Relaxed structures: Pca21 ZrO2(110) on Pbcn MgTe2O5(001)

2 cells of ZrO2(110) on 1 of MgTe2O5(001), with [1-10] along [100]; the film is strained by +4.1% and −1.3% in the plane and −0.6% along its normal. The learned potential PET-MAD placed the film on the substrate, for up to three pairs of terminations. DFT then relaxed up to 6 Å on each side of the interface, with the rest of the substrate held and the rest of the film rigid, and the same atoms of each slab alone.

The interface (14 Mg, 150 O, 28 Te and 40 Zr atoms), relaxed in r2SCAN+rVV10:
232
Lattice="7.2171 0 0 0 10.5865 0 0 0 53.76" pbc="T T F"
Te 6.075 3.821 7.22
Te 4.749 9.116 7.218
O 4.499 4.698 7.562
O 6.326 9.992 7.559
O 5.9 2.233 8.212
O 4.917 7.529 8.21
O 0.078 4.672 8.437
O 3.526 9.963 8.437
Mg 0.074 0.663 8.757
Mg 3.531 5.957 8.756
O 1.459 2.101 8.967
O 2.141 7.391 8.972
O 2.524 4.588 9.801
O 1.083 9.883 9.803
Te 0.975 3.573 9.982
Te 2.631 8.864 9.985
Te 4.531 1.651 10.075
Te 6.293 6.943 10.075
O 6.136 0.743 10.411
O 4.688 6.036 10.413
O 4.928 3.147 11.145
O 5.9 8.439 11.148
O 3.588 0.653 11.534
O 0.022 5.948 11.533
Mg 3.588 4.689 11.565
Mg 0.018 9.984 11.565
O 2.184 3.142 11.956
O 1.425 8.435 11.956
O 1.075 0.698 12.739
O 2.534 5.991 12.739
Te 2.648 1.641 13
Te 0.96 6.934 13
Te 6.257 3.653 13.069
Te 4.569 8.946 13.069
O 4.683 4.596 13.33
O 6.142 9.889 13.33
O 5.841 2.166 14.124
O 4.985 7.459 14.124
Mg 0 0.598 14.519
O 0 4.642 14.519
Mg 3.609 5.891 14.519
O 3.609 9.936 14.519
O 1.376 2.166 14.914
O 2.232 7.459 14.914
O 2.534 4.596 15.709
O 1.075 9.889 15.709
Te 4.569 1.641 16.039
Te 0.96 3.653 15.97
Te 6.257 6.934 16.039
Te 2.648 8.946 15.97
O 6.142 0.698 16.299
O 4.683 5.991 16.299
O 4.985 3.128 17.094
O 5.841 8.421 17.094
O 3.609 0.651 17.489
Mg 3.609 4.695 17.489
O 0 5.944 17.489
Mg 0 9.989 17.489
O 2.232 3.128 17.884
O 1.376 8.421 17.884
O 1.075 0.698 18.679
O 2.534 5.991 18.679
Te 2.648 1.641 18.939
Te 0.96 6.934 18.939
Te 6.257 3.653 19.008
Te 4.569 8.946 19.008
O 4.683 4.596 19.269
O 6.142 9.889 19.269
O 5.841 2.166 20.064
O 4.985 7.459 20.064
Mg 0 0.598 20.459
O 0 4.642 20.459
Mg 3.609 5.891 20.459
O 3.609 9.936 20.459
O 1.376 2.166 20.854
O 2.232 7.459 20.854
O 2.534 4.596 21.648
O 1.075 9.889 21.648
Te 0.96 3.653 21.909
Te 2.648 8.946 21.909
Te 4.569 1.641 21.978
Te 6.257 6.934 21.978
O 4.686 5.982 22.243
O 6.173 0.748 22.261
O 5.803 8.457 22.938
O 4.945 3.147 22.988
O 3.561 0.649 23.43
Mg 3.639 4.699 23.444
Mg 7.185 10 23.438
O 7.189 5.973 23.533
O 1.284 8.419 23.808
O 2.282 3.156 23.873
O 2.628 6.146 24.637
O 1.068 0.838 24.774
Te 2.739 1.653 24.905
Te 0.941 6.941 24.921
Te 6.332 3.5 24.966
Te 4.547 8.847 25.013
O 5.988 10.018 25.089
O 4.798 4.543 25.26
O 0.455 4.603 25.964
O 5.172 7.422 26.044
Mg 3.794 5.959 26.245
O 6.07 2.245 26.311
Mg 7.071 0.474 26.426
O 3.617 9.932 26.388
O 0.77 9.296 26.773
O 2.15 2.361 27.39
O 2.739 7.551 27.422
O 2.591 5.021 27.699
Te 1.003 3.959 27.781
Te 2.287 9.364 27.777
O 0.171 0.903 28.463
O 0.459 5.986 28.754
Zr 2.639 1.587 29.288
Zr 2.601 6.515 29.271
O 4.349 0.069 29.585
O 4.472 5.341 29.613
O 1.525 8.43 29.621
Zr 5.961 1.304 29.663
O 4.32 2.652 29.66
Zr 6.024 6.616 29.666
O 4.3 7.872 29.683
O 1.639 3.325 29.783
O 1.96 0.634 30.991
O 6.459 2.753 31.082
O 2.033 5.889 31.132
O 6.445 8.027 31.081
O 6.499 0.023 31.238
Zr 4.654 9.286 31.188
Zr 4.678 4.019 31.274
O 6.521 5.363 31.291
Zr 1.014 9.298 31.416
Zr 0.98 4.033 31.567
O 2.927 3.289 32.031
O 2.908 8.617 31.979
O 4.382 0.696 32.374
O 4.392 5.964 32.411
Zr 2.608 1.361 33.033
Zr 6.324 1.367 32.958
Zr 6.32 6.713 32.985
Zr 2.616 6.665 33.051
O 0.785 2.678 33.212
O 0.795 7.988 33.174
O 0.939 0.038 33.282
O 5.288 3.275 33.264
O 0.933 5.34 33.34
O 5.255 8.57 33.255
O 5.818 0.598 34.737
O 2.946 2.666 34.706
O 5.818 5.892 34.737
O 2.946 7.959 34.706
O 3.08 0.022 34.835
O 3.08 5.315 34.835
Zr 1.259 3.991 34.957
Zr 1.259 9.284 34.957
Zr 4.746 3.99 35.086
Zr 4.746 9.283 35.086
O 6.689 3.241 35.576
O 6.689 8.535 35.576
O 0.947 0.593 36.057
O 0.947 5.887 36.057
Zr 2.892 1.34 36.546
Zr 2.892 6.633 36.546
Zr 6.376 1.343 36.678
Zr 6.376 6.637 36.678
O 4.557 2.675 36.799
O 4.557 7.968 36.799
O 4.691 0.028 36.928
O 1.821 3.247 36.896
O 4.691 5.322 36.928
O 1.821 8.54 36.896
O 6.7 2.666 38.336
O 6.7 7.959 38.336
O 2.354 0.598 38.367
O 2.354 5.892 38.367
O 6.833 0.022 38.465
O 6.833 5.315 38.465
Zr 5.013 3.991 38.587
Zr 5.013 9.284 38.587
Zr 1.283 3.99 38.715
Zr 1.283 9.283 38.715
O 3.225 3.241 39.206
O 3.225 8.535 39.206
O 4.701 0.593 39.687
O 4.701 5.887 39.687
Zr 6.645 1.34 40.176
Zr 6.645 6.633 40.176
Zr 2.913 1.343 40.308
Zr 2.913 6.637 40.308
O 1.094 2.675 40.429
O 1.094 7.968 40.429
O 5.575 3.247 40.526
O 5.575 8.54 40.526
O 1.227 0.028 40.558
O 1.227 5.322 40.558
O 6.121 0.598 42.001
O 3.235 2.674 41.953
O 6.121 5.891 42.001
O 3.235 7.967 41.953
O 3.382 0.027 42.08
O 3.382 5.321 42.08
Zr 1.552 4.008 42.18
Zr 1.552 9.301 42.18
Zr 5.103 4.037 42.307
Zr 5.103 9.331 42.307
O 7.018 3.295 42.879
O 7.018 8.588 42.879
O 1.242 0.623 43.302
O 1.242 5.916 43.302
Zr 3.205 1.353 43.769
Zr 3.205 6.646 43.769
O 4.892 2.668 44.039
O 4.892 7.961 44.039
Zr 6.744 1.337 44.132
O 2.201 3.324 44.133
Zr 6.744 6.63 44.132
O 2.201 8.617 44.133
O 4.974 0.058 44.212
O 4.974 5.351 44.212
O 2.591 0.724 45.553
Zr 5.415 3.916 45.64
O 2.591 6.017 45.553
Zr 5.415 9.21 45.64
O 6.995 2.643 45.719
O 7.07 5.21 45.728
O 6.995 7.936 45.719
O 7.07 10.503 45.728
Zr 1.806 4.244 45.796
Zr 1.806 9.537 45.796
O 3.654 3.733 46.584
O 3.654 9.027 46.584

The strained slab of Pca21 ZrO2(110) alone (80 O and 40 Zr atoms), relaxed in r2SCAN+rVV10:
120
Lattice="7.2171 0 0 0 10.5865 0 0 0 32" pbc="T T F"
O 0.525 1.082 7.055
O 0.524 6.374 7.055
Zr 2.372 1.564 7.833
Zr 2.372 6.855 7.832
O 4.376 0.002 7.934
O 4.317 2.567 7.914
O 4.375 5.295 7.934
O 4.317 7.86 7.914
Zr 5.968 1.269 7.988
Zr 5.968 6.562 7.988
O 1.603 3.35 8.101
O 1.604 8.642 8.101
O 6.411 2.689 9.422
O 6.411 7.982 9.422
O 1.966 0.658 9.505
Zr 4.635 3.976 9.517
O 1.966 5.952 9.505
Zr 4.635 9.27 9.516
O 6.495 0.014 9.587
O 6.495 5.308 9.587
Zr 0.961 3.988 9.861
Zr 0.962 9.281 9.861
O 2.925 3.26 10.349
O 2.925 8.555 10.35
O 4.372 0.648 10.749
O 4.371 5.941 10.749
Zr 6.295 1.374 11.326
Zr 6.295 6.668 11.326
Zr 2.618 1.353 11.452
Zr 2.618 6.647 11.452
O 0.783 2.662 11.558
O 5.268 3.245 11.634
O 0.784 7.955 11.557
O 5.268 8.538 11.634
O 0.928 0.018 11.686
O 0.927 5.311 11.686
O 5.815 0.589 13.108
O 2.943 2.657 13.077
O 5.815 5.882 13.108
O 2.943 7.95 13.077
O 3.077 0.012 13.206
O 3.077 5.306 13.206
Zr 1.256 3.982 13.328
Zr 1.256 9.275 13.328
Zr 4.743 3.981 13.457
Zr 4.743 9.274 13.457
O 6.686 3.232 13.947
O 6.686 8.525 13.947
O 0.944 0.584 14.428
O 0.944 5.877 14.428
Zr 2.888 1.331 14.918
Zr 2.888 6.624 14.918
Zr 6.373 1.334 15.049
Zr 6.373 6.627 15.049
O 4.554 2.666 15.171
O 4.554 7.959 15.171
O 4.687 0.019 15.3
O 1.818 3.238 15.268
O 4.687 5.312 15.3
O 1.818 8.531 15.268
O 2.351 0.589 16.738
O 6.697 2.657 16.707
O 2.351 5.882 16.738
O 6.697 7.95 16.707
O 6.83 0.012 16.836
O 6.83 5.306 16.836
Zr 5.01 3.982 16.958
Zr 5.01 9.275 16.958
Zr 1.28 3.981 17.087
Zr 1.28 9.274 17.087
O 3.222 3.232 17.577
O 3.222 8.525 17.577
O 4.698 0.584 18.058
O 4.698 5.877 18.058
Zr 6.642 1.331 18.547
Zr 6.642 6.624 18.547
Zr 2.909 1.334 18.679
Zr 2.909 6.627 18.679
O 1.091 2.666 18.8
O 1.091 7.959 18.8
O 1.224 0.019 18.93
O 5.572 3.238 18.897
O 1.224 5.312 18.93
O 5.572 8.531 18.897
O 3.232 2.664 20.324
O 3.232 7.958 20.324
O 6.118 0.588 20.372
O 6.118 5.882 20.372
O 3.379 0.018 20.451
O 3.379 5.311 20.451
Zr 1.548 3.998 20.552
Zr 1.548 9.292 20.552
Zr 5.1 4.028 20.679
Zr 5.1 9.321 20.679
O 7.015 3.286 21.25
O 7.015 8.579 21.25
O 1.238 0.613 21.673
O 1.238 5.907 21.673
Zr 3.201 1.344 22.14
Zr 3.201 6.637 22.14
O 4.889 2.659 22.411
O 4.889 7.952 22.411
Zr 6.741 1.327 22.503
O 2.198 3.314 22.504
Zr 6.741 6.621 22.503
O 2.198 8.608 22.504
O 4.971 0.048 22.584
O 4.971 5.342 22.584
O 2.588 0.715 23.924
O 2.588 6.008 23.924
Zr 5.412 3.907 24.012
Zr 5.412 9.2 24.012
O 6.992 2.634 24.09
O 7.067 5.201 24.1
O 6.992 7.927 24.09
O 7.067 10.494 24.1
Zr 1.803 4.235 24.168
Zr 1.803 9.528 24.168
O 3.651 3.724 24.955
O 3.651 9.017 24.955

The interface (14 Mg, 150 O, 28 Te and 40 Zr atoms), relaxed in r2SCAN+rVV10:
232
Lattice="7.2171 0 0 0 10.5865 0 0 0 53.76" pbc="T T F"
Te 6.075 3.821 7.381
Te 4.749 9.116 7.379
O 4.499 4.698 7.724
O 6.326 9.992 7.721
O 5.9 2.233 8.373
O 4.917 7.529 8.372
O 0.078 4.672 8.598
O 3.526 9.963 8.598
Mg 0.074 0.663 8.918
Mg 3.531 5.957 8.918
O 1.459 2.101 9.129
O 2.141 7.391 9.134
O 2.524 4.588 9.963
O 1.083 9.883 9.965
Te 0.975 3.573 10.144
Te 2.631 8.864 10.146
Te 4.531 1.651 10.237
Te 6.293 6.943 10.237
O 6.136 0.743 10.573
O 4.688 6.036 10.575
O 4.928 3.147 11.307
O 5.9 8.439 11.309
O 3.588 0.653 11.696
Mg 3.588 4.689 11.726
O 0.022 5.948 11.694
Mg 0.018 9.984 11.727
O 2.184 3.142 12.118
O 1.425 8.435 12.118
O 1.075 0.698 12.901
O 2.534 5.991 12.901
Te 2.648 1.641 13.162
Te 6.257 3.653 13.231
Te 0.96 6.934 13.162
Te 4.569 8.946 13.231
O 4.683 4.596 13.491
O 6.142 9.889 13.491
O 5.841 2.166 14.286
O 4.985 7.459 14.286
Mg 0 0.598 14.681
O 0 4.642 14.681
Mg 3.609 5.891 14.681
O 3.609 9.936 14.681
O 1.376 2.166 15.076
O 2.232 7.459 15.076
O 2.534 4.596 15.871
O 1.075 9.889 15.871
Te 0.96 3.653 16.131
Te 2.648 8.946 16.131
Te 4.569 1.641 16.201
Te 6.257 6.934 16.201
O 6.142 0.698 16.461
O 4.683 5.991 16.461
O 4.985 3.128 17.256
O 5.841 8.421 17.256
O 3.609 0.651 17.651
Mg 3.609 4.695 17.651
O 0 5.944 17.651
Mg 0 9.989 17.651
O 2.232 3.128 18.046
O 1.376 8.421 18.046
O 1.075 0.698 18.84
O 2.534 5.991 18.84
Te 2.648 1.641 19.101
Te 0.96 6.934 19.101
Te 6.257 3.653 19.17
Te 4.569 8.946 19.17
O 4.683 4.596 19.431
O 6.142 9.889 19.431
O 5.841 2.166 20.225
O 4.985 7.459 20.225
Mg 0 0.598 20.62
O 0 4.642 20.62
Mg 3.609 5.891 20.62
O 3.609 9.936 20.62
O 1.376 2.166 21.016
O 2.232 7.459 21.016
O 2.534 4.596 21.81
O 1.075 9.889 21.81
Te 4.569 1.641 22.14
Te 0.96 3.653 22.071
Te 6.257 6.934 22.14
Te 2.648 8.946 22.071
O 6.157 0.716 22.422
O 4.682 5.99 22.4
O 4.971 3.152 23.146
O 5.849 8.403 23.215
O 3.614 0.657 23.622
Mg 3.632 4.701 23.596
O 0.04 5.911 23.571
Mg 7.19 9.975 23.623
O 2.292 3.134 24.047
O 1.352 8.418 23.997
O 1.08 0.748 24.842
O 2.576 6.057 24.805
Te 0.914 6.9 25.035
Te 2.716 1.628 25.084
Te 6.331 3.574 25.069
Te 4.505 8.916 25.241
O 4.833 4.663 25.338
O 6.046 9.962 25.443
O 0.407 4.679 26.181
O 5.916 2.275 26.318
Mg 3.767 5.963 26.431
O 4.969 7.519 26.36
Mg 7.143 0.723 26.493
O 3.307 9.884 26.546
O 1.468 2.291 27.119
O 2.154 7.348 27.172
Te 1.262 3.957 27.856
O 3.108 4.608 27.937
O 0.771 10.075 27.923
Te 2.336 8.945 28.073
O 5.663 0.88 29.672
O 5.565 6.141 29.718
O 1.202 8.322 29.689
O 1.271 3.145 29.771
O 5.718 3.647 29.928
O 5.687 8.95 29.95
Zr 3.955 4.845 29.981
Zr 0.139 10.177 30.056
Zr 4.091 10.28 30.147
O 2.147 0.462 30.334
Zr 0.041 4.958 30.294
O 2.046 5.759 30.387
O 3.612 3.047 31.012
O 3.557 8.412 31.056
Zr 5.501 7.558 31.446
Zr 5.598 2.291 31.467
Zr 1.833 2.239 31.574
Zr 1.815 7.542 31.591
O 0.022 0.957 31.77
O 4.433 0.476 31.94
O 0.131 3.618 31.933
O 4.336 5.727 31.871
O 7.162 6.277 31.886
O 0.18 8.914 31.863
O 2.141 0.913 33.286
O 5.031 3.029 33.317
O 2.118 6.221 33.3
O 5.03 8.321 33.317
O 2.279 3.564 33.435
O 2.277 8.866 33.464
Zr 0.451 4.912 33.615
Zr 0.454 10.197 33.552
Zr 3.926 4.894 33.69
Zr 3.923 10.177 33.735
O 5.883 0.358 34.18
O 5.863 5.644 34.191
O 0.143 3.005 34.652
O 0.143 8.298 34.652
Zr 2.087 2.258 35.141
Zr 2.087 7.551 35.141
Zr 5.572 2.255 35.273
Zr 5.572 7.548 35.273
O 3.753 0.923 35.394
O 3.753 6.216 35.394
O 1.017 0.351 35.491
O 3.886 3.57 35.523
O 1.017 5.644 35.491
O 3.886 8.863 35.523
O 5.896 0.932 36.931
O 5.896 6.225 36.931
O 1.55 3 36.962
O 1.55 8.293 36.962
O 6.029 3.576 37.06
O 6.029 8.869 37.06
Zr 4.208 4.9 37.182
Zr 4.208 10.194 37.182
Zr 0.478 4.901 37.311
Zr 0.478 10.195 37.311
O 2.421 0.357 37.801
O 2.421 5.65 37.801
O 3.897 3.005 38.282
O 3.897 8.298 38.282
Zr 5.841 2.258 38.771
Zr 5.841 7.551 38.771
Zr 2.108 2.255 38.903
Zr 2.108 7.548 38.903
O 0.289 0.923 39.024
O 0.289 6.216 39.024
O 4.771 0.351 39.121
O 4.771 5.644 39.121
O 0.423 3.57 39.153
O 0.423 8.863 39.153
O 2.432 0.932 40.561
O 5.303 3 40.592
O 2.432 6.225 40.561
O 5.303 8.293 40.592
O 2.566 3.576 40.69
O 2.566 8.869 40.69
Zr 0.745 4.9 40.812
Zr 0.745 10.194 40.812
Zr 4.232 4.901 40.941
Zr 4.232 10.195 40.941
O 6.175 0.357 41.431
O 6.175 5.65 41.431
O 0.446 3.002 41.907
O 0.446 8.295 41.907
Zr 2.412 2.229 42.336
Zr 2.412 7.523 42.336
Zr 5.847 2.277 42.487
Zr 5.847 7.57 42.487
O 4.058 0.931 42.631
O 4.058 6.225 42.631
O 1.298 0.351 42.754
O 4.17 3.562 42.798
O 1.298 5.644 42.754
O 4.17 8.856 42.798
O 6.219 0.963 44.162
O 1.922 3.072 44.168
O 6.219 6.256 44.162
O 1.922 8.366 44.168
O 6.293 3.591 44.29
O 6.293 8.884 44.29
Zr 0.756 4.909 44.627
Zr 4.526 4.931 44.615
Zr 0.756 10.202 44.627
Zr 4.526 10.224 44.615
O 2.697 0.435 44.987
O 2.697 5.728 44.987
Zr 6.179 2.182 45.878
Zr 2.304 2.276 45.917
O 4.191 3.211 45.879
Zr 6.179 7.476 45.878
Zr 2.304 7.569 45.917
O 4.191 8.504 45.879
O 0.621 0.98 46.178
O 0.621 6.274 46.178
O 4.999 0.64 46.334
O 4.999 5.933 46.334
O 0.736 3.48 46.382
O 0.736 8.773 46.382

The strained slab of Pca21 ZrO2(110) alone (80 O and 40 Zr atoms), relaxed in r2SCAN+rVV10:
120
Lattice="7.2171 0 0 0 10.5865 0 0 0 30.24" pbc="T T F"
O 5.564 0.81 6.786
O 1.339 3.283 6.841
O 5.564 6.103 6.786
O 1.339 8.576 6.841
O 5.701 3.598 6.985
O 5.702 8.892 6.985
Zr 3.996 4.892 7.237
Zr 3.996 10.185 7.237
O 2.123 0.559 7.294
Zr 0.137 4.803 7.282
O 2.123 5.852 7.294
Zr 0.137 10.096 7.282
O 3.627 3.066 8.178
O 3.627 8.359 8.178
Zr 5.558 2.237 8.533
Zr 5.558 7.53 8.533
Zr 1.797 2.263 8.556
Zr 1.797 7.556 8.557
O 0.021 0.919 8.869
O 0.022 6.212 8.869
O 4.385 0.397 8.991
O 0.101 3.583 9.002
O 4.384 5.69 8.991
O 0.1 8.876 9.002
O 2.145 0.907 10.364
O 5.022 2.975 10.411
O 2.145 6.2 10.363
O 5.022 8.268 10.411
O 2.264 3.565 10.531
O 2.264 8.858 10.531
Zr 0.469 4.905 10.671
Zr 0.469 10.198 10.671
Zr 3.909 4.857 10.821
Zr 3.909 10.15 10.821
O 5.873 0.334 11.254
O 5.873 5.627 11.254
O 0.143 2.986 11.731
O 0.143 8.28 11.731
Zr 2.087 2.239 12.221
Zr 2.087 7.533 12.221
Zr 5.572 2.236 12.352
Zr 5.572 7.529 12.352
O 3.753 0.905 12.474
O 3.753 6.198 12.474
O 1.017 0.333 12.57
O 3.886 3.551 12.603
O 1.017 5.626 12.57
O 3.886 8.845 12.603
O 5.895 0.914 14.01
O 1.55 2.981 14.041
O 5.895 6.207 14.01
O 1.55 8.275 14.041
O 6.029 3.558 14.139
O 6.029 8.851 14.139
Zr 4.208 4.882 14.261
Zr 4.208 10.175 14.261
Zr 0.478 4.883 14.39
Zr 0.478 10.176 14.39
O 2.421 0.338 14.88
O 2.421 5.631 14.88
O 3.896 2.986 15.361
O 3.896 8.28 15.361
Zr 5.841 2.239 15.85
Zr 5.841 7.533 15.85
Zr 2.108 2.236 15.982
Zr 2.108 7.529 15.982
O 0.289 0.905 16.103
O 0.289 6.198 16.103
O 4.771 0.333 16.2
O 0.422 3.551 16.232
O 4.771 5.626 16.2
O 0.422 8.845 16.232
O 2.432 0.914 17.64
O 2.432 6.207 17.64
O 5.303 2.981 17.671
O 5.303 8.275 17.671
O 2.565 3.558 17.769
O 2.565 8.851 17.769
Zr 0.745 4.882 17.891
Zr 0.745 10.175 17.891
Zr 4.232 4.883 18.02
Zr 4.232 10.176 18.02
O 6.174 0.338 18.51
O 6.174 5.631 18.51
O 0.446 2.983 18.986
O 0.446 8.277 18.986
Zr 2.412 2.211 19.415
Zr 2.412 7.504 19.415
Zr 5.846 2.259 19.567
Zr 5.846 7.552 19.567
O 4.057 0.913 19.71
O 4.057 6.206 19.71
O 1.298 0.333 19.833
O 1.298 5.626 19.833
O 4.17 3.544 19.878
O 4.17 8.837 19.878
O 6.219 0.945 21.241
O 1.922 3.054 21.247
O 6.219 6.238 21.241
O 1.922 8.347 21.247
O 6.293 3.573 21.369
O 6.293 8.866 21.369
Zr 0.755 4.89 21.706
Zr 4.525 4.913 21.694
Zr 0.755 10.184 21.706
Zr 4.525 10.206 21.694
O 2.697 0.417 22.067
O 2.697 5.71 22.067
Zr 6.179 2.164 22.957
Zr 2.304 2.258 22.996
O 4.191 3.192 22.958
Zr 6.179 7.457 22.957
Zr 2.304 7.551 22.996
O 4.191 8.486 22.958
O 0.621 0.962 23.257
O 0.621 6.255 23.257
O 4.999 0.621 23.414
O 4.999 5.915 23.414
O 0.736 3.462 23.461
O 0.736 8.755 23.461
